Relaxed surfaces of Mn3P2O8 (P21/c)

Miller indices refer to the conventional cell with roughly a = 5.2 Å, b = 6.7 Å, c = 10.0 Å, beta = 116.3°. A slab's termination, or an adsorbate's site, needn't be the most stable one. Unless it was free, the lattice is the bulk crystal's, which may come from another functional.

A (010) slab with O added as an adsorbate (24 Mn, 65 O and 16 P atoms, net moment 38 μB), relaxed in r2SCAN+U with the first 29 atoms held:
105
Lattice="5.2535 0 0 -1.6555 17.8882 0 0 0 27.6502" pbc="T T F"
O 3.434 14.354 5.652
O 3.271 6.415 6.201
O 0.5 5.751 6.349
Mn 1.875 13.467 6.53
O 0.436 14.985 6.694
O 2.316 0.606 6.95
Mn 1.721 7.408 6.934
O 1.628 9.542 6.891
P -1.118 14.996 6.856
P 4.515 6.296 7.044
Mn 1.558 16.794 7.031
O 3.631 16.406 7.127
O 2.04 3.024 7.631
O -0.341 7.717 7.573
O 1.285 11.927 7.596
P 2.595 1.675 8.034
P 1.83 10.466 8.034
Mn 0.13 3.558 8.082
O 3.746 14.045 8.057
O 4.275 5.295 8.249
O 4.145 1.692 8.29
O 3.326 10.655 8.374
Mn -0.589 12.136 8.369
O 2.572 7.716 9.131
O 1.745 16.66 9.131
Mn 0 0 9.232
Mn -0.828 8.944 9.232
O 1.853 1.229 9.333
O 1.026 10.173 9.333
O -0.605 16.182 9.968
O -0.096 3.673 10.258
Mn 4.302 5.647 10.27
O 0.273 7.38 10.263
O -0.971 12.631 10.316
Mn 3.43 14.544 10.339
P 0.909 16.126 10.315
P 1.807 7.239 10.388
O 1.322 14.667 10.56
O 2.156 5.765 10.66
O -0.088 1.26 11.143
O -0.844 10.233 11.166
P 4.814 2.737 11.427
Mn 2.06 1.162 11.493
P 3.98 11.664 11.498
O 1.167 17.042 11.521
O 2.243 8.158 11.562
Mn 1.234 10.003 11.591
O 3.296 2.843 11.732
O 2.457 11.722 11.745
O 4.136 5.683 12.405
Mn 2.195 4.484 12.49
O 3.192 14.607 12.476
O 0.395 3.194 12.65
O -0.454 12.178 12.686
Mn 1.432 13.347 12.716
O 0.266 14.976 13.436
O 1.19 6.116 13.454
O 2.29 0.794 13.646
P -0.349 6.176 13.634
Mn 1.45 16.716 13.626
Mn 2.424 7.805 13.683
O 1.445 9.65 13.691
P -1.256 15.077 13.719
O 4.476 7.601 14
O 3.624 16.552 13.966
O 1.515 12.066 14.487
O 2.205 3.149 14.623
O 4.529 5.196 14.772
P 1.914 10.618 14.814
Mn -0.634 12.256 14.844
P 2.589 1.681 14.875
Mn 0.088 3.249 14.86
O 3.453 10.499 14.894
O 3.627 14.157 14.885
O 4.104 1.586 15.192
O 1.617 16.699 15.717
Mn 3.541 17.668 15.865
O 1.709 1.161 16.053
Mn -0.679 9.052 16.106
O 1.22 10.171 16.11
O 2.825 7.633 16.152
Mn 4.17 5.83 16.691
O 0.407 7.256 16.848
O -0.411 12.635 16.818
O -0.592 16.111 16.863
O -0.131 3.91 16.984
P 0.953 16.257 17.058
Mn 3.463 14.253 17.2
P 1.861 7.411 17.366
O 1.601 14.979 17.529
O 3.983 10.34 17.616
O -0.085 1.566 17.936
O 2.377 6 17.885
O 3.063 2.948 18.109
P 4.613 2.975 18.146
P -0.764 11.756 18.066
O 1.217 17.41 18.054
Mn 1.85 1.106 18.167
Mn 1.982 10.551 18.275
O 1.954 8.452 18.433
O 3.255 12.465 18.635
Mn 1.672 4.342 18.743
O 0.425 11.58 18.973
O -0.092 3.656 19.405
O 1.767 1.274 19.822

A (010) slab with O2H added as an adsorbate (1 H, 24 Mn, 66 O and 16 P atoms, net moment 39 μB), relaxed in r2SCAN+U with the first 29 atoms held:
107
Lattice="5.2535 0 0 -1.6555 17.8882 0 0 0 27.6502" pbc="T T F"
O 3.434 14.354 5.652
O 3.271 6.415 6.201
O 0.5 5.751 6.349
Mn 1.875 13.467 6.53
O 0.436 14.985 6.694
O 2.316 0.606 6.95
Mn 1.721 7.408 6.934
O 1.628 9.542 6.891
P -1.118 14.996 6.856
P 4.515 6.296 7.044
Mn 1.558 16.794 7.031
O 3.631 16.406 7.127
O 2.04 3.024 7.631
O -0.341 7.717 7.573
O 1.285 11.927 7.596
P 2.595 1.675 8.034
P 1.83 10.466 8.034
Mn 0.13 3.558 8.082
O 3.746 14.045 8.057
O 4.275 5.295 8.249
O 4.145 1.692 8.29
O 3.326 10.655 8.374
Mn -0.589 12.136 8.369
O 2.572 7.716 9.131
O 1.745 16.66 9.131
Mn 0 0 9.232
Mn -0.828 8.944 9.232
O 1.853 1.229 9.333
O 1.026 10.173 9.333
O -0.607 16.185 9.967
O -0.09 3.676 10.278
Mn 4.304 5.654 10.26
O 0.275 7.385 10.278
O -0.968 12.634 10.315
Mn 3.425 14.543 10.32
P 0.906 16.13 10.314
P 1.809 7.243 10.386
O 1.317 14.671 10.561
O 2.159 5.767 10.661
O -0.088 1.262 11.156
O -0.843 10.237 11.171
P 4.814 2.739 11.443
Mn 2.059 1.168 11.49
P 3.98 11.668 11.496
O 1.161 17.048 11.52
O 2.252 8.161 11.561
Mn 1.238 10.003 11.574
O 3.294 2.843 11.746
O 2.456 11.725 11.738
O 4.134 5.674 12.415
Mn 2.178 4.496 12.457
O 3.192 14.605 12.46
O 0.391 3.19 12.673
O -0.459 12.187 12.685
Mn 1.426 13.349 12.694
O 0.263 14.977 13.426
O 1.192 6.118 13.451
P -0.346 6.17 13.638
Mn 1.442 16.715 13.618
O 2.297 0.801 13.665
Mn 2.426 7.811 13.667
O 1.44 9.656 13.685
P -1.259 15.073 13.702
O 3.619 16.551 13.945
O 4.473 7.591 14.011
O 1.515 12.074 14.476
O 2.193 3.149 14.665
O 4.549 5.19 14.787
P 1.913 10.627 14.802
Mn -0.631 12.263 14.835
P 2.577 1.68 14.902
Mn 0.075 3.241 14.884
O 3.453 10.507 14.881
O 3.623 14.16 14.871
O 4.086 1.584 15.253
O 1.61 16.7 15.708
Mn 3.544 17.627 15.826
O 1.67 1.159 16.066
O 2.82 7.663 16.147
Mn -0.678 9.072 16.086
O 1.221 10.186 16.102
Mn 4.161 5.865 16.681
O 0.403 7.281 16.845
O -0.414 12.637 16.811
O -0.593 16.103 16.85
O -0.192 3.934 17.052
P 0.955 16.243 17.052
Mn 3.464 14.253 17.186
P 1.856 7.445 17.359
O 1.592 14.948 17.491
O 3.986 10.343 17.61
O 2.376 6.032 17.876
O -0.09 1.634 18.101
P -0.766 11.76 18.06
O 1.223 17.373 18.064
Mn 1.852 1.095 18.153
O 3.03 2.962 18.278
P 4.584 3.032 18.251
Mn 1.98 10.576 18.263
O 1.947 8.477 18.434
O 3.25 12.466 18.628
Mn 1.618 4.414 18.722
O 0.42 11.592 18.972
O -0.125 3.766 19.486
O 1.737 1.156 20.021
O 2.906 0.724 20.635
H 3.43 1.538 20.729

A (010) slab with O2H added as an adsorbate (1 H, 24 Mn, 66 O and 16 P atoms, net moment 39 μB), relaxed in r2SCAN+U with the first 29 atoms held:
107
Lattice="5.2535 0 0 -1.6555 17.8882 0 0 0 27.6502" pbc="T T F"
O 3.434 14.354 5.652
O 3.271 6.415 6.201
O 0.5 5.751 6.349
Mn 1.875 13.467 6.53
O 0.436 14.985 6.694
O 2.316 0.606 6.95
Mn 1.721 7.408 6.934
O 1.628 9.542 6.891
P -1.118 14.996 6.856
P 4.515 6.296 7.044
Mn 1.558 16.794 7.031
O 3.631 16.406 7.127
O 2.04 3.024 7.631
O -0.341 7.717 7.573
O 1.285 11.927 7.596
P 2.595 1.675 8.034
P 1.83 10.466 8.034
Mn 0.13 3.558 8.082
O 3.746 14.045 8.057
O 4.275 5.295 8.249
O 4.145 1.692 8.29
O 3.326 10.655 8.374
Mn -0.589 12.136 8.369
O 2.572 7.716 9.131
O 1.745 16.66 9.131
Mn 0 0 9.232
Mn -0.828 8.944 9.232
O 1.853 1.229 9.333
O 1.026 10.173 9.333
O -0.607 16.184 9.967
O -0.089 3.677 10.276
Mn 4.303 5.654 10.26
O 0.275 7.385 10.278
O -0.968 12.634 10.315
Mn 3.425 14.543 10.322
P 0.906 16.129 10.314
P 1.809 7.244 10.386
O 1.318 14.67 10.562
O 2.159 5.768 10.661
O -0.088 1.263 11.155
O -0.843 10.237 11.172
P 4.814 2.739 11.44
Mn 2.061 1.167 11.488
P 3.98 11.669 11.497
O 1.163 17.048 11.52
O 2.252 8.161 11.561
Mn 1.239 10.004 11.575
O 3.294 2.845 11.742
O 2.457 11.726 11.74
O 4.134 5.675 12.415
Mn 2.18 4.496 12.459
O 3.192 14.61 12.463
O 0.39 3.191 12.671
O -0.458 12.189 12.685
Mn 1.428 13.35 12.697
O 0.265 14.979 13.427
O 1.191 6.119 13.453
P -0.347 6.17 13.639
Mn 1.446 16.716 13.618
O 2.304 0.803 13.657
Mn 2.426 7.811 13.667
O 1.441 9.655 13.686
P -1.257 15.076 13.705
O 4.472 7.592 14.012
O 3.623 16.553 13.951
O 1.516 12.074 14.477
O 2.195 3.151 14.656
O 4.547 5.191 14.787
P 1.914 10.626 14.803
Mn -0.631 12.263 14.835
P 2.58 1.682 14.894
Mn 0.077 3.242 14.877
O 3.453 10.506 14.881
O 3.625 14.16 14.873
O 4.087 1.588 15.25
O 1.611 16.698 15.71
Mn 3.541 17.632 15.838
O 1.673 1.158 16.057
Mn -0.677 9.07 16.087
O 1.222 10.184 16.103
O 2.821 7.659 16.151
Mn 4.16 5.865 16.681
O 0.403 7.278 16.846
O -0.415 12.635 16.812
O -0.593 16.102 16.854
O -0.17 3.935 17.051
P 0.955 16.242 17.053
Mn 3.464 14.251 17.186
P 1.856 7.441 17.362
O 1.592 14.947 17.494
O 3.986 10.34 17.611
O 2.376 6.029 17.881
Mn 1.862 1.1 18.139
O -0.089 1.623 18.078
P -0.767 11.757 18.061
O 1.224 17.373 18.065
O 3.036 2.966 18.244
P 4.59 3.023 18.236
Mn 1.979 10.574 18.265
O 1.946 8.475 18.436
O 3.248 12.463 18.629
Mn 1.615 4.405 18.715
O 0.419 11.59 18.973
O -0.124 3.741 19.483
O 1.767 1.195 20.005
O 2.942 0.78 20.622
H 3.475 1.592 20.679

A (010) slab (24 Mn, 64 O and 16 P atoms, net moment 40 μB), relaxed in r2SCAN+U with the first 29 atoms held:
104
Lattice="5.2535 0 0 -1.6555 17.8882 0 0 0 27.6502" pbc="T T F"
O 3.434 14.354 5.652
O 3.271 6.415 6.201
O 0.5 5.751 6.349
Mn 1.875 13.467 6.53
O 0.436 14.985 6.694
O 2.316 0.606 6.95
Mn 1.721 7.408 6.934
O 1.628 9.542 6.891
P -1.118 14.996 6.856
P 4.515 6.296 7.044
Mn 1.558 16.794 7.031
O 3.631 16.406 7.127
O 2.04 3.024 7.631
O -0.341 7.717 7.573
O 1.285 11.927 7.596
P 2.595 1.675 8.034
P 1.83 10.466 8.034
Mn 0.13 3.558 8.082
O 3.746 14.045 8.057
O 4.275 5.295 8.249
O 4.145 1.692 8.29
O 3.326 10.655 8.374
Mn -0.589 12.136 8.369
O 2.572 7.716 9.131
O 1.745 16.66 9.131
Mn 0 0 9.232
Mn -0.828 8.944 9.232
O 1.853 1.229 9.333
O 1.026 10.173 9.333
O -0.606 16.185 9.962
O -0.049 3.69 10.287
Mn 4.308 5.646 10.278
O 0.279 7.38 10.284
O -0.965 12.644 10.313
Mn 3.422 14.549 10.313
P 0.905 16.131 10.315
P 1.815 7.247 10.39
O 1.315 14.67 10.565
O 2.18 5.781 10.686
O -0.091 1.273 11.151
O -0.838 10.253 11.182
Mn 2.069 1.182 11.449
P 4.812 2.75 11.439
P 3.983 11.685 11.5
O 1.159 17.048 11.519
O 2.257 8.185 11.551
Mn 1.242 10.022 11.574
O 3.283 2.872 11.68
O 2.459 11.744 11.741
Mn 2.185 4.484 12.509
O 4.135 5.694 12.47
O 3.196 14.633 12.457
O 0.347 3.19 12.698
O -0.457 12.215 12.685
Mn 1.428 13.374 12.694
O 0.261 15.005 13.447
O 1.209 6.154 13.457
O 2.374 0.86 13.586
Mn 2.461 7.828 13.634
Mn 1.434 16.747 13.629
P -0.323 6.187 13.679
O 1.457 9.665 13.689
P -1.265 15.097 13.706
O 3.605 16.575 13.955
O 4.484 7.606 14.063
O 2.246 3.248 14.531
O 1.519 12.087 14.471
P 2.574 1.77 14.81
O 4.62 5.211 14.847
P 1.924 10.641 14.803
Mn -0.626 12.286 14.833
Mn 0.098 3.249 14.94
O 3.464 10.528 14.884
O 3.603 14.181 14.869
O 4.036 1.646 15.306
O 1.568 16.814 15.74
Mn 3.528 17.665 15.821
O 1.546 1.328 15.904
Mn -0.661 9.095 16.102
O 1.235 10.206 16.107
O 2.861 7.694 16.22
Mn 4.191 5.906 16.728
O -0.41 12.683 16.803
O -0.624 16.143 16.839
O 0.439 7.314 16.902
P 0.921 16.308 17.077
O -0.25 3.96 17.159
Mn 3.44 14.291 17.164
P 1.887 7.493 17.422
O 1.574 15.006 17.474
O 3.998 10.391 17.614
Mn 1.952 1.28 18.014
O 2.414 6.089 17.964
P -0.758 11.81 18.055
O 1.138 17.411 18.121
O -0.04 1.705 18.293
Mn 1.989 10.628 18.263
P 4.627 3.1 18.414
O 3.063 3.019 18.537
O 1.962 8.538 18.488
O 3.255 12.517 18.622
Mn 1.692 4.538 18.918
O 0.429 11.652 18.969
O -0.046 3.876 19.611
